Relaxed surfaces of Pt5Y3Se (Pmmn)

Miller indices refer to the conventional cell with roughly a = 4.0 Å, b = 4.2 Å, c = 21.9 Å. A slab's termination, or an adsorbate's site, needn't be the most stable one. Unless it was free, the lattice is the bulk crystal's, which may come from another functional.

A (001) slab (10 Pt, 2 Se and 6 Y atoms), relaxed in r2SCAN:
18
Lattice="3.9794 0 0 0 4.0985 0 0 0 34.647" pbc="T T F"
Se 0.995 3.074 7.563
Y 2.985 1.025 8.369
Pt 0.995 1.025 10.564
Pt 2.985 3.074 10.555
Y 0.995 3.074 12.546
Pt 2.985 1.025 12.794
Pt 2.985 3.074 14.945
Y 0.995 1.025 15.303
Pt 2.985 1.025 17.348
Pt 0.995 3.074 17.299
Y 2.985 3.074 19.344
Pt 0.995 1.025 19.702
Pt 0.995 3.074 21.853
Y 2.985 1.025 22.101
Pt 0.995 1.025 24.092
Pt 2.985 3.074 24.083
Y 0.995 3.074 26.278
Se 2.985 1.025 27.084

A (112) slab (40 Pt, 8 Se and 24 Y atoms), relaxed in r2SCAN:
72
Lattice="5.7125 0 0 -0.1685 22.4584 0 0 0 26.0134" pbc="T T F"
Y 5.577 0.002 7.881
Y 3.15 15.422 7.886
Pt 0.306 15.205 8.132
Pt 2.687 0.252 8.223
Se 4.579 7.512 8.389
Y 1.726 7.128 8.749
Pt 1.846 12.974 8.943
Se 1.722 10.07 9.022
Pt 1.542 20.265 8.968
Pt 4.261 20.262 8.993
Pt 3.233 4.706 9.245
Pt 4.612 13.176 9.222
Pt 0.197 4.713 9.253
Y 4.578 10.487 9.333
Y 0.006 17.868 9.324
Pt 2.849 17.835 9.523
Pt 4.518 2.129 9.622
Y 1.668 2.439 9.799
Pt 4.2 15.61 10.545
Y 1.408 14.964 10.713
Pt 0.069 22.217 10.651
Y 2.917 21.844 10.844
Y 4.579 6.448 11.2
Pt 3.117 12.628 11.439
Se 1.731 7.252 11.464
Pt 0.251 12.556 11.507
Pt 1.58 19.423 11.608
Pt 4.496 19.491 11.644
Pt 3.135 3.949 11.862
Pt 0.32 3.971 11.907
Se 4.602 9.377 11.878
Y 1.752 10.162 12.087
Pt 0.162 17.064 12.344
Pt 1.752 1.483 12.511
Y 3.022 17.25 12.594
Y 4.628 1.694 12.675
Y 4.53 14.232 13.339
Y 0.255 21.134 13.419
Pt 1.694 14.442 13.502
Pt 3.116 21.32 13.669
Y 1.694 5.764 13.926
Se 4.557 6.549 14.135
Pt 3.126 11.954 14.106
Pt 0.311 11.976 14.152
Pt 4.494 18.892 14.369
Pt 1.697 18.96 14.406
Pt 3.195 3.37 14.506
Se 1.715 8.673 14.549
Pt 0.329 3.297 14.574
Y 4.579 9.478 14.813
Y 0.36 16.539 15.169
Y 2.038 0.961 15.3
Pt 3.208 16.167 15.362
Pt 4.958 0.316 15.468
Y 1.778 13.487 16.215
Pt 4.64 13.797 16.391
Pt 0.429 20.549 16.491
Y 4.58 5.439 16.68
Y 3.271 20.516 16.69
Pt 4.547 2.749 16.792
Pt 0.213 11.219 16.769
Pt 3.249 11.212 16.76
Se 1.724 5.855 16.991
Pt 1.735 18.119 17.046
Pt 4.729 18.122 17.021
Pt 1.6 2.952 17.07
Y 1.72 8.797 17.264
Se 4.579 8.413 17.625
Pt 0.759 15.674 17.791
Pt 3.139 0.72 17.881
Y 0.296 0.503 18.127
Y 3.581 15.923 18.132

A (113) slab (40 Pt, 8 Se and 24 Y atoms), relaxed in r2SCAN with the first 26 atoms held:
72
Lattice="5.7125 0 0 2.6036 23.3481 0 0 0 25.8654" pbc="T T F"
Pt 2.983 12.35 11.167
Pt 5.839 12.356 11.169
Pt 4.537 1.068 11.322
Y 1.681 1.303 11.414
Se 1.597 9.112 11.425
Y 4.453 9.742 11.673
Y 5.755 21.564 11.731
Pt 2.898 21.891 11.861
Pt 4.369 19.141 12.311
Pt 7.225 19.176 12.324
Pt 2.983 16.426 12.774
Y 5.839 16.754 12.903
Y 4.537 5.228 12.962
Se 1.681 5.857 13.21
Y 1.597 13.666 13.221
Pt 4.453 13.901 13.313
Pt 0.295 2.62 13.468
Pt 3.151 2.613 13.465
Pt 3.067 11.309 13.825
Pt 5.923 11.302 13.823
Pt 1.765 0.021 13.978
Y 4.621 0.256 14.07
Se 4.537 8.065 14.081
Y 1.681 8.694 14.329
Y 2.983 20.517 14.387
Pt 5.839 20.844 14.517
Se 1.563 7.572 7.734
Y 4.419 7.097 8.019
Y 5.946 15.648 7.994
Pt 3.071 15.373 8.203
Pt 2.829 4.633 8.358
Pt 5.845 4.575 8.369
Se 4.421 10.008 8.626
Pt 1.334 1.941 8.696
Y 4.228 2.286 8.734
Pt 4.64 13.064 8.676
Y 1.567 10.47 8.975
Pt 1.648 13.183 8.987
Y 2.768 22.547 8.974
Pt 5.597 22.893 9.19
Pt 4.358 20.28 9.745
Pt 7.06 20.268 9.749
Y 2.807 17.849 9.911
Pt 5.635 17.742 10.034
Y 1.567 6.234 10.387
Pt 7.042 15.389 10.649
Se 4.44 6.993 10.734
Y 4.231 14.782 10.68
Pt 5.879 3.627 10.904
Pt 3.064 3.665 10.926
Pt 7.298 18.118 14.869
Pt 4.49 18.228 14.922
Y 1.677 4.225 15.549
Pt 6.04 15.268 15.468
Y 3.192 15.708 15.467
Se 4.526 4.791 15.972
Y 4.587 12.591 16.01
Pt 0.397 1.568 16.059
Pt 3.391 1.708 16.058
Pt 1.743 12.855 16.176
Pt 3.024 10.28 16.377
Pt 6.034 10.256 16.382
Pt 7.559 22.244 16.638
Y 4.529 7.721 16.731
Y 4.655 22.717 16.749
Se 1.674 7.275 16.926
Y 6.239 19.536 17.109
Pt 3.435 19.888 17.114
Pt 4.728 17.145 17.424
Pt 2.056 17.248 17.478
Pt 3.715 14.592 17.94
Y 6.534 14.868 18.168

A (113) slab (40 Pt, 8 Se and 24 Y atoms), relaxed in r2SCAN with the first 31 atoms held:
72
Lattice="5.7125 0 0 2.6036 23.3481 0 0 0 25.474" pbc="T T F"
Se 1.681 5.857 10.742
Y 1.597 13.666 10.752
Pt 4.453 13.901 10.845
Pt 0.295 2.62 11
Pt 3.151 2.613 10.997
Pt 3.067 11.309 11.357
Pt 5.923 11.302 11.354
Pt 1.765 0.021 11.509
Y 4.621 0.256 11.602
Se 4.537 8.065 11.612
Y 1.681 8.694 11.861
Y 2.983 20.517 11.919
Pt 5.839 20.844 12.048
Pt 4.453 18.129 12.512
Pt 7.309 18.094 12.498
Pt 5.923 15.379 12.962
Y 1.765 4.18 13.15
Y 3.067 15.706 13.091
Se 4.621 4.81 13.398
Y 4.537 12.619 13.408
Pt 1.681 12.854 13.501
Pt 0.379 1.566 13.653
Pt 3.235 1.572 13.656
Pt 3.151 10.255 14.01
Pt 6.007 10.261 14.013
Pt 7.309 22.322 14.165
Se 1.765 7.018 14.268
Y 4.453 22.557 14.258
Y 4.621 7.647 14.517
Y 5.923 19.469 14.575
Pt 3.067 19.797 14.704
Se 4.495 6.113 7.711
Pt 5.142 17.209 7.802
Y 2.383 17.841 7.843
Y 4.082 14.515 8.038
Y 1.652 6.074 8.065
Pt 6.956 15.085 8.189
Pt 3.165 3.554 8.474
Pt 5.849 3.618 8.466
Se 1.672 8.968 8.794
Pt 2.794 12.163 8.753
Pt 5.808 12.36 8.757
Pt 4.318 0.904 8.882
Y 1.509 1.259 8.873
Y 5.533 21.479 9.209
Y 4.536 9.801 9.318
Pt 2.656 21.856 9.333
Pt 4.212 19.088 9.748
Pt 7.114 19.28 9.929
Pt 2.96 16.37 10.215
Y 5.796 16.722 10.43
Y 4.522 5.197 10.541
Pt 4.574 17.045 15.018
Pt 7.452 17.186 15.048
Y 4.628 3.049 15.696
Y 6.244 14.638 15.713
Pt 4.826 11.865 16.101
Se 1.773 3.873 16.207
Y 1.937 11.589 16.196
Pt 3.312 0.493 16.267
Pt 0.602 0.621 16.26
Pt 3.414 14.21 16.255
Pt 3.313 9.221 16.547
Pt 6.005 9.27 16.529
Pt 4.766 21.189 16.821
Y 1.795 6.752 16.948
Y 7.568 21.659 16.951
Se 4.661 6.701 17.31
Y 3.47 18.541 17.259
Pt 6.351 18.775 17.316
Pt 1.958 16.202 17.509
Pt 4.861 16.209 17.576

A (113) slab (40 Pt, 8 Se and 24 Y atoms), relaxed in r2SCAN with the first 30 atoms held:
72
Lattice="5.7125 0 0 2.6036 23.3481 0 0 0 25.9101" pbc="T T F"
Y 4.369 7.323 10.944
Se 1.512 7.952 11.192
Y 7.141 15.761 11.202
Pt 4.284 15.996 11.295
Pt 2.983 4.708 11.447
Pt 5.839 4.714 11.45
Pt 2.898 13.403 11.807
Pt 5.755 13.397 11.804
Pt 1.597 2.116 11.959
Y 4.453 2.35 12.052
Se 4.369 10.16 12.062
Y 1.512 10.789 12.311
Y 2.814 22.611 12.369
Pt 5.67 22.939 12.498
Pt 7.141 20.189 12.948
Pt 4.284 20.224 12.962
Pt 5.755 17.473 13.412
Y 2.898 17.801 13.541
Y 1.597 6.275 13.6
Se 4.453 6.904 13.848
Y 4.369 14.714 13.858
Pt 7.225 14.948 13.951
Pt 3.067 3.667 14.106
Pt 5.923 3.661 14.103
Pt 2.983 12.35 14.46
Pt 5.839 12.356 14.463
Pt 4.537 1.068 14.615
Y 1.681 1.303 14.708
Se 1.597 9.112 14.718
Y 4.453 9.742 14.966
Y 7.419 19.77 8.041
Pt 4.583 19.414 8.23
Se 4.364 8.666 8.316
Pt 3.325 22.023 8.262
Y 1.505 8.26 8.533
Y 3.74 16.587 8.477
Pt 6.554 17.074 8.638
Pt 2.971 5.703 8.911
Pt 5.675 5.741 8.899
Pt 2.517 14.164 9.218
Pt 5.52 14.42 9.24
Y 1.379 3.387 9.305
Se 1.528 11.176 9.283
Pt 4.188 3.134 9.352
Y 2.881 0.156 9.574
Pt 5.641 0.822 9.617
Y 4.378 11.779 9.716
Pt 7.143 21.225 10.366
Pt 2.72 18.46 10.53
Pt 4.262 21.103 10.467
Y 5.596 18.729 10.88
Y 5.829 21.683 15.03
Pt 7.163 19.309 15.443
Pt 2.992 21.952 15.38
Pt 4.282 19.187 15.545
Y 4.444 5.285 16.194
Pt 3.18 16.242 16.293
Y 5.941 16.908 16.336
Se 1.581 5.888 16.627
Y 1.73 13.677 16.605
Pt 4.633 13.93 16.558
Pt 3.301 2.644 16.67
Pt 0.592 2.9 16.692
Pt 3.146 11.323 17.011
Pt 5.85 11.361 16.999
Pt 4.871 23.338 17.272
Y 5.081 0.477 17.434
Y 1.604 8.804 17.377
Se 4.458 8.398 17.594
Pt 2.388 18.389 17.648
Pt 6.842 20.998 17.681
Y 4.006 20.642 17.869

A (111) slab (40 Pt, 8 Se and 24 Y atoms), relaxed in r2SCAN with the first 28 atoms held:
72
Lattice="5.7125 0 0 2.772 21.9072 0 0 0 26.1396" pbc="T T F"
Se 1.597 11.2 10.945
Y 4.453 11.871 11.033
Y 0.211 1.075 11.054
Pt 3.067 1.424 11.1
Y 7.309 16.053 11.583
Pt 4.453 16.304 11.616
Pt 3.067 5.769 11.671
Pt 5.923 5.762 11.67
Pt 4.453 20.81 12.208
Pt 7.309 20.772 12.203
Pt 3.067 13.913 12.741
Pt 5.923 13.906 12.74
Pt 4.537 3.371 12.795
Y 1.681 3.621 12.828
Pt 5.923 18.251 13.311
Y 4.537 7.804 13.378
Y 3.067 18.6 13.357
Se 1.681 8.475 13.466
Se 4.537 10.828 13.775
Y 3.151 0.703 13.884
Pt 0.295 1.052 13.93
Y 1.681 11.499 13.864
Y 4.537 15.681 14.413
Pt 7.393 15.932 14.446
Pt 3.151 5.39 14.5
Pt 6.007 5.397 14.501
Pt 4.537 20.4 15.034
Pt 7.393 20.438 15.039
Se 1.636 9.079 7.732
Y 8.113 19.374 7.746
Pt 5.214 18.817 7.839
Se 4.479 11.672 8.031
Y 4.498 8.535 8.122
Y 2.566 1.333 8.253
Pt 5.404 1.716 8.424
Y 1.613 12.037 8.393
Y 4.204 16.282 8.67
Pt 7.056 16.782 8.735
Pt 2.976 6.182 8.949
Pt 5.984 6.163 8.958
Pt 4.257 20.979 9.343
Pt 7.117 21.262 9.402
Pt 1.563 3.651 9.737
Y 4.419 3.999 9.891
Pt 2.888 14.208 9.915
Pt 5.832 14.296 9.898
Pt 2.976 18.53 10.422
Y 5.822 18.919 10.543
Y 1.623 8.155 10.584
Se 4.479 9.003 10.781
Pt 3.163 13.484 15.406
Pt 6.067 13.529 15.38
Y 4.696 3.204 15.645
Pt 1.873 2.783 15.655
Y 1.673 7.537 16.163
Y 6.212 18.141 16.204
Se 4.515 8.036 16.391
Y 4.553 11.024 16.547
Se 1.668 10.495 16.772
Pt 3.438 17.837 16.818
Y 0.59 0.393 16.856
Pt 3.451 0.616 17.111
Pt 0.754 5.008 17.139
Pt 3.711 5.339 17.144
Pt 4.968 15.488 17.237
Y 2.091 15.366 17.319
Pt 7.646 20.029 17.647
Pt 4.823 20.095 17.679
Pt 6.299 13.078 17.913
Pt 3.512 13.151 18.038
Pt 5.39 2.717 18.27
Y 2.542 3.114 18.394
